Relaxed structures from a DFT study of Bi on Ge's site at the I3 (T2) stacking fault on (0001) in Ge (P63/mmc)

They can include metastable forms, forms that only their symmetry keeps from distorting, and reference structures, such as a clean host or a free molecule. Many lattices were held, and may come from another functional. Learned potentials proposed many of the starting structures, and made any amorphous part.

A periodic cell with the fault and a point defect at one site (1 Bi and 191 Ge atoms, charge +1), relaxed in r2SCAN:
192
Lattice="11.9986 -6.9274 0 0 13.8548 0 0 0 26.3789" pbc="T T T"
Ge 6.004 -3.468 0.013
Ge 9.998 -3.463 0.009
Ge 8.006 -0.001 0.014
Ge 11.997 0.007 0.013
Ge 6.001 3.465 0.007
Ge 9.995 3.46 0.013
Ge 4.001 6.934 0.013
Ge 7.993 6.927 0.013
Ge 2 10.391 0.008
Ge 4.192 -0.109 2.414
Ge 2 3.686 2.414
Ge 11.81 6.819 2.415
Ge 9.997 -3.461 2.479
Ge 8.03 -0.008 2.485
Ge 11.993 0.03 2.485
Ge 9.977 3.445 2.484
Ge 6.003 3.467 2.477
Ge 7.971 6.92 2.484
Ge 4.007 6.959 2.485
Ge 2 10.389 2.478
Ge 6.023 10.372 2.484
Ge 8.002 -2.31 3.328
Ge 11.961 -2.265 3.336
Bi 2.001 1.156 3.337
Ge 6.057 1.166 3.335
Ge 10 1.156 3.332
Ge 7.996 4.618 3.328
Ge 11.979 4.565 3.336
Ge 4.037 4.663 3.336
Ge 1.999 8.086 3.328
Ge 6 8.083 3.331
Ge 9.942 8.093 3.336
Ge 4.018 11.492 3.335
Ge 9.99 -5.766 5.807
Ge 7.998 -2.307 5.8
Ge 11.99 -2.302 5.807
Ge 6.01 1.161 5.806
Ge 9.999 1.156 5.801
Ge 4.009 4.626 5.807
Ge 8.001 4.621 5.799
Ge 2 8.082 5.8
Ge 5.999 8.084 5.801
Ge -0.001 11.536 5.807
Ge 4.001 11.537 5.806
Ge 2.001 1.156 6.04
Ge 6.005 -3.465 6.639
Ge 9.995 -3.459 6.641
Ge 8.005 0 6.638
Ge 6.006 3.469 6.64
Ge 9.996 3.463 6.638
Ge 0 6.935 6.639
Ge 4.001 6.935 6.639
Ge 7.995 6.928 6.638
Ge 2.001 10.388 6.64
Ge 4.044 -0.022 6.672
Ge 2.002 3.515 6.672
Ge 11.958 6.905 6.672
Ge 6.003 -3.464 9.113
Ge 10 -3.463 9.115
Ge 4.015 -0.007 9.142
Ge 8.002 -0.001 9.112
Ge 2 3.482 9.141
Ge 5.999 3.465 9.114
Ge 9.996 3.463 9.112
Ge 0 6.932 9.113
Ge 4 6.932 9.112
Ge 7.997 6.927 9.112
Ge 11.985 6.92 9.142
Ge 2 10.393 9.114
Ge 7.999 -2.309 9.939
Ge 11.991 -2.301 9.948
Ge 2 1.156 9.933
Ge 6.009 1.159 9.947
Ge 9.998 1.155 9.938
Ge 4.007 4.627 9.947
Ge 7.998 4.619 9.939
Ge 11.995 4.609 9.947
Ge 1.999 8.083 9.939
Ge 5.999 8.083 9.938
Ge 9.988 8.086 9.948
Ge 4.001 11.536 9.947
Ge 9.996 -5.771 12.396
Ge 8.001 -2.309 12.391
Ge 11.996 -2.305 12.397
Ge 2 1.155 12.387
Ge 6.004 1.157 12.396
Ge 9.999 1.155 12.39
Ge 4.003 4.622 12.396
Ge 7.999 4.618 12.39
Ge 2 8.084 12.39
Ge 6 8.083 12.39
Ge 0 11.542 12.396
Ge 4.001 11.542 12.396
Ge 7.996 -4.617 13.218
Ge 2 -1.155 13.212
Ge 6 -1.155 13.214
Ge 9.996 -1.153 13.218
Ge 0 2.31 13.213
Ge 3.999 2.31 13.212
Ge 8.001 2.311 13.217
Ge 2 5.775 13.214
Ge 6.002 5.775 13.217
Ge 9.998 5.772 13.213
Ge -0.001 9.234 13.217
Ge 4 9.234 13.217
Ge 7.998 -4.619 15.691
Ge 1.999 -1.155 15.688
Ge 5.999 -1.155 15.688
Ge 9.997 -1.155 15.692
Ge -0.001 2.309 15.688
Ge 3.998 2.308 15.688
Ge 7.999 2.309 15.691
Ge 1.999 5.772 15.689
Ge 5.999 5.773 15.691
Ge 9.998 5.772 15.688
Ge -0.001 9.235 15.691
Ge 3.999 9.235 15.691
Ge 10 -5.774 16.512
Ge 4 -2.309 16.512
Ge 7.998 -2.309 16.512
Ge 2 1.154 16.512
Ge 5.999 1.154 16.512
Ge 9.999 1.155 16.513
Ge 0.001 4.618 16.512
Ge 3.999 4.618 16.512
Ge 8 4.618 16.511
Ge 2 8.081 16.512
Ge 5.999 8.082 16.513
Ge 0 11.547 16.512
Ge 7.997 -2.31 18.961
Ge 1.998 1.153 18.963
Ge 5.997 1.152 18.963
Ge 9.997 1.153 18.962
Ge -0.001 4.617 18.963
Ge 3.997 4.617 18.963
Ge 7.998 4.617 18.96
Ge 11.996 4.618 18.963
Ge 1.998 8.08 18.96
Ge 5.998 8.08 18.962
Ge 9.998 8.08 18.963
Ge 3.998 11.545 18.963
Ge 9.997 -3.464 19.781
Ge 0.001 0 19.789
Ge 3.997 0 19.789
Ge 7.999 -0.002 19.783
Ge 1.999 3.461 19.79
Ge 6 3.463 19.781
Ge 9.997 3.462 19.783
Ge -0.001 6.927 19.784
Ge 3.999 6.927 19.783
Ge 7.998 6.926 19.783
Ge 1.999 10.389 19.781
Ge 5.999 10.389 19.784
Ge 6.003 -3.466 22.255
Ge 9.995 -3.461 22.252
Ge 4.002 -0.001 22.264
Ge 8.003 -0.002 22.254
Ge 2 3.466 22.264
Ge 6.004 3.466 22.252
Ge 9.996 3.462 22.254
Ge 0 6.931 22.255
Ge 3.999 6.931 22.254
Ge 7.996 6.926 22.254
Ge 11.997 6.927 22.264
Ge 2 10.387 22.251
Ge 7.997 -2.309 23.088
Ge 11.992 -2.305 23.077
Ge 1.999 1.154 23.097
Ge 6.006 1.157 23.076
Ge 9.998 1.154 23.086
Ge 4.005 4.622 23.076
Ge 7.999 4.619 23.087
Ge 11.997 4.611 23.077
Ge 1.999 8.08 23.088
Ge 5.998 8.081 23.086
Ge 9.991 8.084 23.077
Ge 4 11.537 23.076
Ge 11.983 -2.296 25.543
Ge 6.018 1.161 25.542
Ge 4.014 4.632 25.543
Ge 11.994 4.599 25.543
Ge 9.98 8.089 25.543
Ge 4.003 11.527 25.542
Ge 7.998 -2.308 25.559
Ge 1.999 1.155 25.579
Ge 9.998 1.155 25.555
Ge 8 4.619 25.558
Ge 1.999 8.081 25.559
Ge 5.998 8.082 25.555
Ge 4.024 -0.013 26.341
Ge 2 3.492 26.341
Ge 11.974 6.914 26.342

A periodic cell with the fault and a point defect at one site (1 Bi and 191 Ge atoms, charge +1), relaxed in r2SCAN:
192
Lattice="11.9986 -6.9274 0 0 13.8548 0 0 0 26.3789" pbc="T T T"
Ge 5.997 -3.461 0.026
Ge 9.981 -3.407 0.034
Bi 0 0.001 0.035
Ge 4.057 -0.009 0.034
Ge 7.999 0.001 0.03
Ge 9.961 3.421 0.034
Ge 2.019 3.52 0.034
Ge 6.003 3.467 0.026
Ge 0 6.926 0.026
Ge 3.999 6.928 0.03
Ge 7.942 6.918 0.034
Ge 2.039 10.349 0.034
Ge 6.001 -3.463 2.497
Ge 9.999 -3.452 2.505
Ge 4.009 -0.003 2.505
Ge 7.999 0.001 2.499
Ge 2.001 3.475 2.505
Ge 5.999 3.464 2.497
Ge 9.991 3.458 2.505
Ge 0.001 6.93 2.497
Ge 4 6.928 2.499
Ge 7.99 6.924 2.505
Ge 2.009 10.386 2.505
Ge 0.001 0.001 2.739
Ge 4.004 -2.311 3.338
Ge 7.994 -2.306 3.336
Ge 9.998 1.149 3.335
Ge 6.004 1.158 3.335
Ge 0 4.624 3.337
Ge 4.004 4.622 3.336
Ge 7.994 4.616 3.337
Ge 2 8.077 3.335
Ge 5.994 8.085 3.335
Ge 9.956 -5.748 3.371
Ge 2.042 1.18 3.371
Ge -0.001 11.497 3.371
Ge 9.984 -5.764 5.837
Ge 3.999 -2.309 5.809
Ge 7.996 -2.307 5.807
Ge 2.014 1.163 5.837
Ge 6.002 1.156 5.807
Ge 9.998 1.151 5.807
Ge 0 4.618 5.809
Ge 4.002 4.62 5.807
Ge 8 4.619 5.809
Ge 2 8.079 5.807
Ge 5.997 8.084 5.807
Ge 0 11.529 5.837
Ge 6 -3.463 6.636
Ge 9.997 -3.452 6.646
Ge 0.001 0.001 6.634
Ge 4.011 -0.002 6.647
Ge 8 0.001 6.637
Ge 2.003 3.475 6.647
Ge 6.001 3.465 6.636
Ge 9.992 3.457 6.647
Ge 0.001 6.928 6.636
Ge 4.001 6.928 6.637
Ge 7.99 6.925 6.647
Ge 2.008 10.384 6.647
Ge 5.999 -3.464 9.11
Ge 9.998 -3.46 9.117
Ge 0 0 9.11
Ge 4.003 -0.002 9.117
Ge 7.999 0 9.11
Ge 2 3.467 9.117
Ge 5.999 3.463 9.109
Ge 9.996 3.461 9.117
Ge 0 6.928 9.109
Ge 3.999 6.927 9.11
Ge 7.995 6.926 9.117
Ge 2.003 10.389 9.117
Ge 9.997 -5.773 9.933
Ge 7.996 -2.309 9.935
Ge 1.999 1.154 9.933
Ge 6 1.155 9.935
Ge 9.998 1.152 9.935
Ge -0.001 4.62 9.937
Ge 4.001 4.618 9.935
Ge 7.996 4.616 9.938
Ge 1.999 8.079 9.935
Ge 5.996 8.082 9.935
Ge -0.001 11.544 9.933
Ge 4 11.544 9.938
Ge 9.999 -5.773 12.384
Ge 4 -2.309 12.387
Ge 7.998 -2.309 12.385
Ge 2 1.155 12.384
Ge 6 1.156 12.385
Ge 10 1.154 12.385
Ge 0 4.619 12.387
Ge 4.001 4.619 12.385
Ge 7.999 4.619 12.387
Ge 1.999 8.082 12.385
Ge 5.999 8.083 12.385
Ge 0 11.547 12.384
Ge 7.999 -4.619 13.208
Ge 1.999 -1.154 13.208
Ge 5.999 -1.153 13.207
Ge 9.997 -1.155 13.207
Ge -0.001 2.309 13.208
Ge 3.998 2.309 13.208
Ge 7.999 2.309 13.207
Ge 2 5.772 13.207
Ge 5.999 5.774 13.207
Ge 9.999 5.773 13.208
Ge -0.001 9.237 13.208
Ge 3.998 9.236 13.207
Ge 8 -4.618 15.684
Ge 1.999 -1.154 15.684
Ge 5.999 -1.153 15.681
Ge 9.997 -1.154 15.681
Ge -0.001 2.309 15.684
Ge 3.998 2.309 15.684
Ge 7.999 2.309 15.681
Ge 2 5.773 15.68
Ge 5.999 5.774 15.681
Ge 9.998 5.774 15.684
Ge -0.001 9.238 15.684
Ge 3.998 9.237 15.681
Ge 10.001 -5.773 16.51
Ge 4.001 -2.309 16.502
Ge 7.998 -2.308 16.503
Ge 1.999 1.155 16.51
Ge 6.001 1.156 16.503
Ge 9.999 1.154 16.503
Ge 0 4.621 16.502
Ge 4.001 4.62 16.503
Ge 7.998 4.619 16.502
Ge 2 8.082 16.503
Ge 5.998 8.084 16.503
Ge 0 11.548 16.51
Ge 9.996 -5.772 18.963
Ge 4.002 -2.311 18.951
Ge 7.995 -2.307 18.953
Ge 1.999 1.155 18.963
Ge 6.001 1.157 18.953
Ge 9.998 1.151 18.953
Ge -0.001 4.623 18.951
Ge 4.002 4.62 18.953
Ge 7.994 4.617 18.951
Ge 1.999 8.079 18.952
Ge 5.995 8.084 18.953
Ge -0.001 11.545 18.963
Ge 6 -3.464 19.782
Ge 9.997 -3.456 19.771
Ge -0.001 0.001 19.792
Ge 4.005 -0.001 19.771
Ge 7.999 0.001 19.779
Ge 2.001 3.471 19.771
Ge 5.998 3.464 19.782
Ge 9.993 3.46 19.771
Ge 0 6.93 19.781
Ge 3.999 6.928 19.779
Ge 7.992 6.926 19.771
Ge 2.005 10.387 19.771
Ge 9.995 -3.443 22.241
Ge 4.018 -0.005 22.24
Ge 2.004 3.485 22.24
Ge 9.985 3.452 22.24
Ge 7.981 6.923 22.24
Ge 2.015 10.38 22.24
Ge 6 -3.462 22.256
Ge 0 0.002 22.276
Ge 8 0.002 22.252
Ge 6 3.465 22.256
Ge 0.001 6.929 22.255
Ge 4 6.929 22.252
Ge 9.975 -5.758 23.039
Ge 2.022 1.169 23.039
Ge 0 11.52 23.039
Ge 3.999 -2.308 23.084
Ge 7.994 -2.303 23.089
Ge 9.997 1.149 23.088
Ge 6.005 1.157 23.088
Ge 0 4.62 23.084
Ge 4.004 4.624 23.088
Ge 7.999 4.619 23.084
Ge 2.001 8.077 23.088
Ge 5.992 8.085 23.088
Ge 9.807 -5.661 25.492
Ge 2.189 1.265 25.492
Ge 0 11.326 25.491
Ge 4.002 -2.309 25.554
Ge 7.977 -2.289 25.56
Ge 9.991 1.126 25.56
Ge 6.027 1.165 25.56
Ge 0 4.623 25.554
Ge 4.022 4.639 25.56
Ge 7.997 4.618 25.554
Ge 2.005 8.054 25.56
Ge 5.969 8.091 25.56
